Relaxed structures from a DFT study of an O vacancy holding one H in amorphous In-Ga-Zn oxide (In:Ga:Zn = 1:4:1)

They can include metastable forms and reference structures, such as a clean host or a free molecule. Learned potentials proposed many of the starting structures, and made any amorphous part.

A periodic cell (Ga48HIn12O101Zn12, charge +1), relaxed in r2SCAN:
174
Lattice="12.9088 0 0 0 12.9088 0 0 0 12.9088" pbc="T T T"
In 2.823 10.083 0.022
O 8.121 1.437 0.215
In 1.271 0.131 0.362
O 10.792 9.344 0.367
O 4.829 10.842 0.488
O 12.463 1.251 0.643
Ga 7.328 4.101 0.593
O 6.804 5.926 0.64
O 0.179 3.674 0.907
Ga 6.207 9.693 0.916
Zn 10.918 0.129 1.145
Ga 0.815 5.41 1.094
O 7.787 10.697 1.121
Ga 4.538 12.57 1.074
O 12.795 11.481 1.197
O 10.184 2.151 1.251
Ga 8.871 6.592 1.308
O 4.202 6.725 1.448
O 3.887 2.998 1.519
O 2.765 12.332 1.536
In 11.869 7.969 1.558
O 8.894 4.765 1.666
Ga 11.829 2.725 1.958
O 6.989 2.904 1.99
O 2.346 9.61 1.978
Ga 8.545 1.788 2.108
Ga 5.981 6.975 2.148
O 0.606 6.906 2.155
O 7.701 7.752 2.162
O 10.265 7.09 2.448
O 5.414 8.868 2.42
Ga 0.806 10.551 2.544
O 4.941 0.435 2.69
O 9.31 12.841 2.654
Ga 2.559 3.168 2.78
O 1.734 4.777 2.803
Ga 8.395 11.136 2.891
In 5.355 2.497 3.101
O 11.42 4.133 3.132
Zn 3.526 5.773 3.062
Ga 3.654 9.005 3.088
O 12.693 9.166 3.169
O 1.817 1.594 3.302
Ga 9.583 4.359 3.348
O 11.863 1.339 3.425
Zn 2.893 12.84 3.499
O 5.492 6.058 3.652
O 8.986 2.595 3.776
O 9.412 9.985 3.84
O 2.85 7.483 3.851
Ga 0.887 7.8 3.882
O 6.87 11.195 3.897
O 1.384 11.569 3.932
O 3.926 3.757 4.043
In 8.996 7.889 3.971
Ga 10.522 0.253 4.139
Zn 0.074 4.796 4.119
Zn 5.718 12.587 4.325
Ga 0.427 1.603 4.529
O 8.908 5.68 4.48
Zn 6.126 9.514 4.511
O 4.185 10.106 4.46
O 11.428 11.629 4.594
O 6.162 1.545 4.887
O 12.843 6.536 4.883
O 7.183 8.014 5.081
O 0.524 3.263 5.267
O 3.943 12.777 5.278
Ga 6.016 6.585 5.351
Ga 0.262 11.478 5.399
O 10.427 8.314 5.527
O 1.488 8.735 5.519
Ga 10.529 10.184 5.5
O 9.546 0.515 5.639
In 8.048 1.92 5.659
Ga 3.912 4.38 5.848
O 0.488 0.394 5.921
Ga 2.937 7.561 5.864
Ga 3.541 11.054 5.917
Ga 11.637 7.112 6.113
O 4.752 7.744 6.082
O 5.612 4.968 6.246
O 2.642 5.712 6.179
Ga 8.93 5.383 6.284
Zn 4.593 1.392 6.456
O 12.35 10.259 6.532
O 3.173 2.896 6.63
O 8.257 3.704 6.564
O 10.647 5.697 6.773
O 1.891 11.299 6.768
Ga 1.386 3.299 6.903
O 9.472 10.855 6.914
O 4.75 10.448 7.16
Ga 0.871 9.313 7.312
Ga 9.91 12.626 7.387
Ga 1.416 0.116 7.537
O 7.641 6.077 7.451
O 5.872 2.464 7.564
Ga 6.734 4.162 7.676
O 12.486 7.63 7.744
O 2.381 8.073 7.726
Zn 5.304 8.62 7.69
H 11.394 0.053 7.8
O 0.404 4.553 7.819
O 8.588 1.006 8.015
O 1.036 1.905 8.101
In 1.505 6.228 8.136
Zn 11.389 4.656 8.182
O 4.411 0.31 8.297
O 11.059 2.809 8.547
In 8.604 10.094 8.749
Ga 5.032 11.511 8.654
O 9.489 8.106 8.784
O 6.889 11.526 8.772
Ga 7.91 7.115 8.933
O 6.95 8.733 8.858
Ga 9.328 2.399 9.022
Ga 5.17 1.839 9.15
Ga 11.186 7.489 9.106
O 8.195 3.788 9.163
O 1.184 9.787 9.209
O 5.781 4.528 9.301
O 2.901 5.161 9.289
O 4.674 7.604 9.316
O 1.653 12.665 9.303
Ga 12.669 2.455 9.371
O 9.496 11.912 9.399
Ga 7.819 12.888 9.608
Ga 4.537 5.795 9.691
O 11.011 5.767 9.727
In 2.881 8.657 9.779
O 4.349 10.336 9.948
O 6.662 1.397 10.184
Zn 2.286 1.253 10.319
O 3.85 2.35 10.316
O 1.235 7.032 10.26
Ga 1.032 11.254 10.267
O 7.451 6.246 10.529
Zn 5.803 9.208 10.48
O 0.542 3.6 10.612
Ga 7.17 4.236 10.621
O 12.504 1.185 10.71
O 9.451 1.454 10.662
O 11.482 8.313 10.735
In 10.9 12.772 10.683
Zn 1.696 5.073 10.81
O 12.244 11.207 10.977
O 8.78 9.757 11.169
O 7.435 12.228 11.455
O 4.788 6.011 11.553
Ga 0.151 7.691 11.568
In 10.655 5.312 11.725
Ga 9.962 8.551 11.805
O 1.973 11.597 11.831
O 11.139 3.341 11.936
O 3.223 8.365 11.891
Ga 6.737 0.968 12.012
O 8.594 4.089 11.998
Ga 6.441 6.794 11.965
O 6.129 3.472 12.094
O 1.958 1.822 12.207
Ga 0.022 2.622 12.163
Ga 9.543 2.449 12.282
O 6.284 8.601 12.283
In 4.068 2.702 12.38
Ga 8.599 11.173 12.369
O 9.442 6.905 12.462
O 10.258 11.99 12.6
O 5.042 0.821 12.676
O 2.155 5.465 12.678
O 12.326 6.364 12.717
Ga 3.502 6.716 12.694
O 0.561 9.119 12.663
Ga 12.13 10.473 12.661

A periodic cell (Ga48HIn12O101Zn12, charge +1), relaxed in HSE06:
174
Lattice="12.9088 0 0 0 12.9088 0 0 0 12.9088" pbc="T T T"
O 8.122 1.453 0.21
In 1.276 0.126 0.346
O 10.846 9.326 0.367
O 4.812 10.846 0.492
O 12.477 1.247 0.649
Ga 7.328 4.101 0.588
O 6.809 5.93 0.643
O 0.18 3.672 0.901
Ga 6.191 9.702 0.91
Zn 10.92 0.135 1.131
Ga 0.814 5.406 1.085
O 7.78 10.689 1.13
Ga 4.529 12.572 1.083
O 10.191 2.14 1.238
O 12.826 11.469 1.176
Ga 8.858 6.589 1.314
O 4.205 6.742 1.428
O 3.891 2.983 1.514
O 2.761 12.377 1.543
In 11.854 7.946 1.581
O 8.89 4.767 1.667
Ga 11.83 2.722 1.949
O 6.993 2.905 1.986
O 2.366 9.64 1.958
Ga 8.554 1.796 2.095
Ga 5.971 6.982 2.147
O 0.575 6.877 2.171
O 7.692 7.737 2.178
O 5.408 8.878 2.417
O 10.243 7.097 2.457
Ga 0.821 10.554 2.533
O 4.954 0.438 2.688
O 9.3 12.845 2.665
Ga 2.579 3.167 2.788
O 1.754 4.773 2.792
Ga 8.387 11.136 2.898
Zn 3.506 5.805 3.039
In 5.364 2.488 3.089
O 11.425 4.131 3.117
Ga 3.651 9.027 3.086
O 12.714 9.162 3.143
O 1.814 1.616 3.331
Ga 9.595 4.376 3.339
O 11.853 1.341 3.424
Zn 2.877 12.857 3.508
O 5.459 6.074 3.645
O 8.997 2.612 3.752
O 2.83 7.512 3.84
O 9.396 9.98 3.846
Ga 0.875 7.801 3.891
O 6.875 11.201 3.912
O 1.375 11.567 3.93
O 3.947 3.733 4.042
In 8.983 7.888 3.98
Ga 10.521 0.247 4.141
Zn 0.074 4.804 4.11
Zn 5.726 12.603 4.328
Ga 0.407 1.614 4.532
O 8.925 5.675 4.491
Zn 6.12 9.523 4.511
O 4.173 10.112 4.467
O 11.416 11.623 4.6
O 6.186 1.559 4.875
O 12.826 6.541 4.883
O 7.167 8.003 5.074
O 0.5 3.27 5.271
Ga 5.989 6.589 5.341
O 3.955 12.79 5.278
Ga 0.259 11.479 5.398
O 10.424 8.314 5.519
O 1.471 8.724 5.532
Ga 10.521 10.182 5.501
O 9.55 0.542 5.641
In 8.07 1.952 5.598
Ga 3.914 4.377 5.837
O 0.451 0.398 5.915
Ga 2.928 7.566 5.861
Ga 3.541 11.075 5.92
Ga 11.622 7.106 6.116
O 4.739 7.75 6.078
O 5.609 4.976 6.242
O 2.655 5.718 6.167
Ga 8.93 5.372 6.292
Zn 4.585 1.401 6.472
O 12.351 10.262 6.529
O 3.152 2.907 6.617
O 8.244 3.696 6.563
O 10.641 5.696 6.786
O 1.891 11.341 6.751
Ga 1.369 3.3 6.899
O 9.466 10.858 6.914
O 4.75 10.457 7.154
Ga 0.832 9.276 7.318
Ga 9.898 12.629 7.381
Ga 1.378 0.12 7.531
O 7.657 6.064 7.467
O 5.842 2.482 7.585
Ga 6.728 4.161 7.68
O 12.465 7.645 7.741
O 2.363 8.059 7.728
Zn 5.3 8.627 7.686
H 11.383 0.05 7.81
O 0.415 4.575 7.81
O 8.595 0.981 8.047
O 1.005 1.907 8.088
In 1.541 6.212 8.138
Zn 11.404 4.662 8.196
O 4.433 0.301 8.31
O 11.05 2.819 8.566
In 8.603 10.086 8.74
Ga 5.042 11.503 8.652
O 9.487 8.111 8.79
O 6.896 11.505 8.785
Ga 7.914 7.113 8.938
O 6.954 8.726 8.855
Ga 9.325 2.383 9.036
Ga 11.182 7.494 9.112
Ga 5.187 1.816 9.166
O 8.181 3.76 9.171
O 1.196 9.799 9.193
O 5.799 4.566 9.301
O 2.913 5.16 9.305
O 4.659 7.61 9.305
O 1.627 12.683 9.298
Ga 12.65 2.426 9.379
O 9.501 11.881 9.416
Ga 7.83 12.864 9.613
Ga 4.543 5.806 9.695
O 11.009 5.778 9.739
In 2.875 8.661 9.765
O 4.346 10.329 9.933
O 6.671 1.365 10.196
O 1.23 7.024 10.245
Zn 2.297 1.256 10.32
O 3.875 2.333 10.336
Ga 1.035 11.259 10.257
O 7.463 6.258 10.543
Zn 5.793 9.197 10.474
O 0.548 3.569 10.605
Ga 7.174 4.25 10.623
O 12.474 1.172 10.72
O 9.467 1.445 10.674
O 11.491 8.309 10.738
In 10.89 12.746 10.695
Zn 1.684 5.062 10.807
O 12.256 11.204 10.983
O 8.792 9.734 11.201
O 4.796 6.033 11.549
O 7.454 12.207 11.465
Ga 0.158 7.676 11.563
In 10.662 5.318 11.729
Ga 9.985 8.542 11.821
O 1.978 11.591 11.823
O 11.142 3.356 11.947
O 3.233 8.37 11.866
Ga 6.757 0.933 12.017
O 8.596 4.091 11.999
Ga 6.447 6.798 11.974
O 6.125 3.502 12.092
O 1.962 1.811 12.205
Ga 0.021 2.614 12.164
Ga 9.547 2.458 12.273
O 6.275 8.604 12.287
In 4.096 2.675 12.387
Ga 8.608 11.15 12.382
O 9.465 6.901 12.482
O 0.609 9.11 12.624
O 10.253 11.985 12.606
O 5.07 0.812 12.691
O 2.144 5.495 12.67
O 12.327 6.366 12.715
Ga 3.503 6.727 12.678
Ga 12.183 10.445 12.652
In 2.824 10.072 12.906

A periodic cell (Ga48HIn12O101Zn12, net moment 1 μB), relaxed in r2SCAN:
174
Lattice="12.9088 0 0 0 12.9088 0 0 0 12.9088" pbc="T T T"
In 1.284 0.26 0.138
O 10.391 11.778 0.063
O 8.151 1.208 0.183
O 2.057 2.41 0.224
O 10.942 9.206 0.39
O 4.86 10.879 0.472
Ga 7.381 4.041 0.596
O 6.865 5.903 0.63
O 12.45 4.099 0.716
O 12.604 1.477 0.814
Ga 6.214 9.709 0.879
Zn 11.056 0.321 0.953
Ga 0.782 5.5 1.065
O 7.802 10.674 1.135
Ga 4.534 12.582 1.11
O 10.15 2.133 1.18
O 0.038 11.585 1.161
Ga 8.921 6.507 1.305
O 2.729 12.339 1.352
O 4.249 6.67 1.52
O 4.139 3.259 1.566
O 8.871 4.707 1.719
In 11.874 7.952 1.702
O 6.97 2.77 1.919
O 2.396 9.607 1.94
Ga 11.687 2.82 2.006
Ga 8.535 1.718 2.101
Ga 2.39 2.954 2.071
O 7.777 7.712 2.148
Ga 6.054 6.945 2.169
O 0.692 6.959 2.158
O 5.461 8.836 2.372
O 10.289 6.985 2.497
Ga 0.883 10.598 2.512
O 1.567 4.521 2.571
O 4.81 0.476 2.746
O 9.207 12.879 2.789
Ga 8.402 11.137 2.902
Ga 3.675 8.883 3.022
Zn 3.656 5.553 3.09
In 5.344 2.607 3.208
O 11.368 4.142 3.244
O 12.771 9.21 3.189
O 1.903 1.637 3.273
O 11.89 1.396 3.41
Ga 9.539 4.375 3.416
Zn 2.932 12.884 3.473
O 5.664 6.025 3.689
O 9.492 9.939 3.713
O 8.989 2.607 3.75
O 2.901 7.354 3.827
Ga 0.91 7.743 3.889
O 6.871 11.193 3.912
O 1.462 11.64 3.882
In 8.993 7.861 3.978
Ga 10.617 0.228 4.073
O 3.931 3.878 4.138
Zn 0.146 4.697 4.107
Zn 5.752 12.637 4.344
O 4.183 10.005 4.415
Ga 0.498 1.638 4.474
O 8.866 5.683 4.546
Zn 6.111 9.495 4.475
O 11.557 11.618 4.478
O 6.272 1.555 4.833
O 12.768 6.454 4.778
O 7.204 8.053 5.131
Ga 10.683 10.14 5.304
O 4.002 12.743 5.34
O 0.455 3.227 5.359
Ga 6.07 6.552 5.42
Ga 0.41 11.479 5.407
O 10.494 8.284 5.47
O 1.423 8.524 5.521
In 8.142 1.912 5.607
O 9.835 0.679 5.659
Ga 2.953 7.491 5.824
O 0.484 0.424 5.902
Ga 3.85 4.339 5.931
Ga 3.563 10.989 5.867
Ga 11.668 7.04 6.101
O 4.755 7.697 6.076
O 5.55 4.958 6.348
Ga 8.886 5.365 6.349
O 2.607 5.701 6.258
O 12.33 10.282 6.499
O 9.386 10.906 6.509
Zn 4.311 1.301 6.642
O 8.165 3.693 6.563
O 1.894 10.966 6.573
O 3.033 2.895 6.766
O 10.595 5.706 6.858
Ga 1.26 3.353 7.024
O 4.787 10.446 7.147
Ga 0.98 9.413 7.255
Ga 9.773 12.598 7.255
O 7.587 6.113 7.444
Ga 0.179 0.482 7.719
O 5.688 2.409 7.651
Ga 6.628 4.07 7.701
O 12.468 7.582 7.741
O 2.451 8.16 7.741
Zn 5.13 8.587 7.711
H 11.495 0.043 7.811
O 0.338 4.731 7.776
O 8.541 0.999 7.864
In 1.501 6.336 8.145
In 8.264 10.101 8.082
Zn 11.379 4.581 8.206
O 0.698 2.149 8.386
O 4.22 0.289 8.466
Ga 4.971 11.526 8.649
O 11.009 2.75 8.681
O 9.455 8.14 8.7
O 6.834 11.615 8.674
O 6.884 8.731 8.79
Ga 7.897 7.132 8.93
O 1.277 12.629 8.945
Ga 9.246 2.322 8.994
Ga 11.11 7.36 9.026
O 9.424 11.725 9.008
O 8.108 3.716 9.129
O 1.105 9.807 9.244
Ga 5.086 1.774 9.274
O 2.875 5.188 9.308
O 5.761 4.546 9.354
O 4.651 7.628 9.388
Ga 4.519 5.809 9.732
Ga 7.915 12.825 9.669
Zn 2.163 1.259 9.818
O 10.925 5.699 9.768
In 2.845 8.724 9.836
In 10.882 10.395 9.768
Ga 12.381 2.59 9.935
O 4.341 10.348 9.954
O 6.547 1.207 10.239
Ga 0.964 11.358 10.206
O 1.299 7.149 10.277
O 3.694 2.257 10.426
O 9.204 1.228 10.491
O 7.474 6.267 10.541
Zn 5.763 9.191 10.486
Ga 7.226 4.265 10.633
O 11.485 8.317 10.636
Zn 1.739 5.226 10.849
O 0.252 4.064 10.888
O 12.198 11.399 11.021
O 0.53 1.434 11.06
O 9.219 9.803 11.227
O 7.505 12.005 11.436
O 11.127 2.912 11.549
Ga 0.216 7.894 11.545
O 4.764 6.059 11.597
O 2.079 11.803 11.618
In 11.064 5.081 11.78
Ga 10.063 8.342 11.924
Ga 6.744 0.715 12.024
O 8.646 3.933 12.009
Ga 6.442 6.78 11.983
O 3.28 8.455 11.972
Ga 9.462 2.21 12.088
O 6.152 3.566 12.067
O 6.401 8.617 12.241
Ga 0.246 2.818 12.396
In 4.205 2.779 12.419
O 9.6 6.683 12.48
O 0.64 9.41 12.47
Ga 8.758 11.149 12.462
O 5.077 0.841 12.737
O 2.179 5.526 12.726
O 12.426 6.572 12.681
Ga 12.025 10.644 12.749
Ga 3.516 6.797 12.777
In 2.764 10.254 12.889

A periodic cell (Ga48HIn12O101Zn12, net moment 1 μB), relaxed in HSE06:
174
Lattice="12.9088 0 0 0 12.9088 0 0 0 12.9088" pbc="T T T"
O 10.402 11.749 0.081
In 1.276 0.25 0.173
O 8.149 1.222 0.188
O 2.048 2.387 0.224
O 10.979 9.184 0.393
O 4.85 10.879 0.48
Ga 7.349 4.044 0.59
O 6.86 5.909 0.625
O 12.493 4.08 0.736
O 12.589 1.458 0.804
Zn 11.026 0.323 0.944
Ga 6.208 9.713 0.871
Ga 0.802 5.496 1.068
O 7.801 10.667 1.136
Ga 4.531 12.578 1.119
O 10.148 2.135 1.174
O 0.057 11.568 1.165
Ga 8.922 6.497 1.3
O 2.732 12.351 1.366
O 4.254 6.683 1.507
O 4.13 3.214 1.56
O 8.857 4.706 1.715
In 11.866 7.942 1.728
O 6.968 2.781 1.923
O 2.413 9.616 1.934
Ga 11.684 2.813 2.001
Ga 8.533 1.731 2.093
Ga 2.384 2.944 2.067
O 7.78 7.697 2.145
O 0.666 6.939 2.17
Ga 6.055 6.948 2.162
O 5.464 8.838 2.363
O 10.278 6.988 2.5
Ga 0.899 10.59 2.513
O 1.601 4.527 2.571
O 4.809 0.472 2.75
O 9.204 12.883 2.788
Ga 8.399 11.139 2.903
Ga 3.682 8.881 3.02
Zn 3.651 5.551 3.075
In 5.343 2.594 3.199
O 11.367 4.137 3.232
O 12.79 9.2 3.179
O 1.882 1.642 3.276
O 11.876 1.396 3.416
Ga 9.541 4.384 3.401
Zn 2.922 12.894 3.481
O 8.996 2.615 3.735
O 5.651 6.03 3.674
O 9.475 9.938 3.725
O 2.897 7.359 3.816
Ga 0.914 7.739 3.894
O 6.875 11.199 3.913
O 1.451 11.637 3.885
In 8.984 7.859 3.975
Ga 10.603 0.228 4.08
O 3.959 3.872 4.131
Zn 0.137 4.701 4.103
Zn 5.753 12.644 4.347
O 4.183 9.996 4.416
Ga 0.481 1.638 4.478
O 8.864 5.675 4.543
Zn 6.117 9.501 4.466
O 11.535 11.621 4.497
O 6.296 1.559 4.807
O 12.774 6.458 4.787
O 7.195 8.036 5.112
Ga 10.67 10.138 5.316
O 4.002 12.74 5.34
O 0.445 3.226 5.357
Ga 6.055 6.548 5.399
Ga 0.402 11.478 5.406
O 10.492 8.282 5.454
O 1.437 8.52 5.518
In 8.148 1.936 5.574
O 9.796 0.667 5.657
Ga 2.954 7.484 5.818
O 0.47 0.422 5.905
Ga 3.859 4.336 5.92
Ga 3.566 10.988 5.862
Ga 11.659 7.041 6.096
O 4.751 7.687 6.074
O 5.559 4.956 6.336
Ga 8.881 5.354 6.342
O 2.62 5.699 6.256
O 12.34 10.27 6.486
O 9.386 10.891 6.54
O 8.165 3.681 6.57
O 1.897 10.964 6.56
Zn 4.284 1.296 6.662
O 3.022 2.899 6.746
O 10.593 5.694 6.831
Ga 1.255 3.357 7.017
O 4.794 10.447 7.136
Ga 0.99 9.416 7.245
Ga 9.75 12.593 7.259
O 7.601 6.096 7.451
Ga 0.174 0.49 7.722
O 5.661 2.424 7.67
Ga 6.623 4.07 7.705
O 12.458 7.574 7.733
O 2.436 8.154 7.74
Zn 5.141 8.589 7.697
H 11.488 0.045 7.819
O 0.353 4.737 7.778
O 8.546 0.989 7.894
In 1.509 6.336 8.142
In 8.29 10.089 8.125
Zn 11.386 4.599 8.19
O 0.68 2.159 8.378
O 4.25 0.27 8.454
Ga 4.993 11.511 8.64
O 10.997 2.776 8.699
O 9.451 8.131 8.703
O 6.853 11.593 8.692
O 6.894 8.72 8.781
Ga 7.899 7.119 8.928
Ga 9.239 2.327 9.005
Ga 11.117 7.384 9.026
O 9.434 11.724 9.022
O 1.264 12.648 8.959
O 8.078 3.698 9.137
O 1.132 9.829 9.24
Ga 5.089 1.745 9.282
O 5.764 4.586 9.345
O 2.874 5.208 9.318
O 4.64 7.643 9.373
Ga 4.516 5.83 9.73
Ga 7.929 12.823 9.672
Zn 2.13 1.283 9.84
O 10.941 5.719 9.755
In 2.845 8.731 9.826
In 10.902 10.413 9.78
Ga 12.366 2.613 9.94
O 4.344 10.346 9.938
O 6.547 1.183 10.249
Ga 0.973 11.367 10.213
O 1.301 7.163 10.27
O 3.698 2.225 10.435
O 9.206 1.245 10.507
O 7.478 6.273 10.545
Zn 5.756 9.178 10.47
Ga 7.2 4.27 10.633
O 11.499 8.313 10.642
O 0.252 4.069 10.897
Zn 1.731 5.245 10.854
O 12.211 11.393 11.035
O 0.493 1.454 11.053
O 9.242 9.789 11.243
O 7.539 12.003 11.445
Ga 0.228 7.897 11.549
O 11.105 2.969 11.564
O 4.77 6.1 11.585
O 2.067 11.814 11.642
In 11.115 5.111 11.75
Ga 10.091 8.332 11.93
Ga 6.761 0.694 12.029
O 8.585 3.927 12.011
Ga 6.449 6.789 11.982
O 3.272 8.469 11.961
Ga 9.444 2.246 12.089
O 6.102 3.592 12.066
O 6.395 8.623 12.238
In 4.209 2.735 12.423
Ga 0.245 2.811 12.401
O 9.629 6.675 12.487
O 0.657 9.411 12.463
Ga 8.773 11.129 12.471
O 5.099 0.821 12.746
O 2.187 5.551 12.725
O 12.447 6.561 12.673
Ga 3.524 6.816 12.768
Ga 12.044 10.634 12.758
In 2.763 10.254 12.884

A periodic cell (Ga48HIn12O101Zn12, charge -1), relaxed in r2SCAN:
174
Lattice="12.9088 0 0 0 12.9088 0 0 0 12.9088" pbc="T T T"
In 2.736 10.035 0.068
O 8.118 1.32 0.17
O 10.813 9.302 0.32
In 1.336 0.18 0.382
Ga 7.29 4.158 0.544
O 6.841 6.021 0.537
O 4.753 10.846 0.532
O 12.531 1.3 0.83
Ga 6.177 9.735 0.896
Zn 10.891 0.207 1.035
O 0.037 3.769 0.974
Ga 0.883 5.401 1.15
O 7.784 10.68 1.136
Ga 4.576 12.588 1.118
Ga 8.921 6.594 1.242
O 12.875 11.512 1.203
O 10.147 2.112 1.27
O 4.253 6.609 1.456
In 11.924 7.965 1.501
O 3.787 2.837 1.586
O 8.859 4.782 1.633
O 2.839 12.616 1.706
O 6.958 2.927 1.892
Ga 8.47 1.741 2.062
Ga 11.767 2.698 2.062
O 0.73 6.97 2.086
Ga 6.034 6.968 2.114
O 7.76 7.734 2.148
O 2.355 9.727 2.072
O 5.409 8.82 2.346
O 10.319 7.071 2.395
O 5.515 0.402 2.493
Ga 0.731 10.567 2.613
O 9.26 12.82 2.601
Ga 2.52 3.133 2.899
O 1.682 4.739 2.873
Ga 8.354 11.129 2.914
In 5.346 2.461 3.03
Zn 3.599 5.717 3.097
Ga 3.683 8.981 3.083
O 11.335 4.097 3.217
O 12.668 9.128 3.161
Ga 9.493 4.346 3.32
O 11.755 1.373 3.608
O 1.723 1.643 3.553
O 5.591 6.027 3.623
Zn 2.706 12.844 3.641
O 8.84 2.61 3.736
O 2.912 7.438 3.823
Ga 0.899 7.739 3.846
O 9.455 9.979 3.781
In 9.032 7.885 3.922
O 6.872 11.135 3.983
O 1.218 11.637 3.989
Ga 10.395 0.211 4.136
O 3.938 3.795 4.05
Zn 0.01 4.692 4.218
Zn 5.694 12.56 4.274
O 8.846 5.681 4.448
O 4.214 10.05 4.465
Zn 6.131 9.493 4.658
O 11.393 11.685 4.706
Ga 0.3 1.572 4.757
O 12.772 6.484 4.779
O 5.96 1.585 4.895
O 7.236 7.992 5.098
O 3.919 12.712 5.206
Ga 6.053 6.566 5.328
O 9.052 0.336 5.382
O 0.392 3.245 5.482
O 10.444 8.296 5.498
O 1.424 8.551 5.482
Ga 10.557 10.159 5.462
In 7.857 1.985 5.595
Ga 0.286 11.513 5.592
Ga 2.959 7.528 5.849
Ga 3.921 4.357 5.883
Ga 3.546 10.994 5.919
O 4.787 7.741 6.041
Ga 11.691 7.128 6.084
O 0.47 0.397 6.181
O 5.634 4.955 6.239
Ga 8.932 5.386 6.245
O 2.668 5.696 6.216
Zn 4.506 1.355 6.474
O 8.312 3.686 6.568
O 12.315 10.203 6.589
O 3.14 2.89 6.664
O 10.655 5.703 6.689
O 1.893 10.961 6.656
O 9.341 10.785 6.778
H 11.057 0.268 7.088
Ga 1.377 3.302 7.063
O 4.877 10.448 7.095
Ga 9.637 12.611 7.11
Ga 0.999 9.374 7.286
O 5.903 2.481 7.543
O 7.667 6.048 7.455
Ga 6.764 4.165 7.689
O 12.519 7.586 7.731
O 2.43 8.11 7.703
Zn 5.348 8.591 7.696
O 0.393 4.634 7.889
O 8.487 0.965 7.995
Ga 0.328 0.3 8.133
Zn 11.358 4.673 8.092
O 4.602 0.296 8.232
In 1.527 6.294 8.177
O 0.96 2.107 8.44
O 11.014 2.866 8.625
In 8.697 10.033 8.64
Ga 5.094 11.497 8.602
O 9.53 8.065 8.747
O 7.004 8.721 8.84
Ga 7.928 7.099 8.931
Ga 9.276 2.353 8.989
O 6.939 11.4 8.975
Ga 5.268 1.805 9.148
Ga 11.231 7.466 9.077
O 8.144 3.74 9.167
O 4.647 7.486 9.15
O 5.773 4.515 9.294
O 2.856 5.084 9.31
O 1.327 9.778 9.318
O 9.565 11.831 9.296
O 1.787 12.679 9.258
Ga 12.576 2.775 9.619
Ga 4.5 5.747 9.655
O 10.981 5.756 9.682
Ga 7.963 12.826 9.691
In 3.062 8.686 9.8
O 4.511 10.323 9.932
In 11.3 12.802 10.024
Zn 2.29 1.337 10.215
O 6.719 1.306 10.229
O 3.92 2.323 10.284
O 1.315 7.073 10.275
Ga 1.213 11.304 10.305
O 7.459 6.251 10.517
Zn 6.297 9.771 10.519
O 9.507 1.305 10.568
Ga 7.129 4.244 10.633
O 11.535 8.342 10.674
O 12.603 1.392 10.877
O 0.275 3.98 10.869
Zn 1.73 5.16 10.874
O 12.409 11.328 11.02
O 8.786 9.7 11.177
O 4.779 6.091 11.496
Ga 0.233 7.827 11.53
O 7.452 12.068 11.506
In 10.914 5.288 11.699
Ga 10.012 8.493 11.758
Ga 6.41 6.917 11.871
O 2.133 11.675 11.902
Ga 6.706 0.801 12.03
O 11.044 3.287 11.983
O 8.495 3.974 11.97
O 3.197 8.335 11.952
O 6 3.578 12.107
O 1.964 1.928 12.199
Ga 9.474 2.357 12.19
O 6.319 8.722 12.224
Ga 0.006 2.677 12.303
In 4.05 2.685 12.381
O 9.565 6.824 12.405
Ga 8.723 11.114 12.423
O 4.993 0.776 12.614
O 10.382 11.868 12.64
O 12.441 6.455 12.681
Ga 3.529 6.685 12.721
O 0.557 9.228 12.671
Ga 12.03 10.617 12.67
O 2.236 5.375 12.75
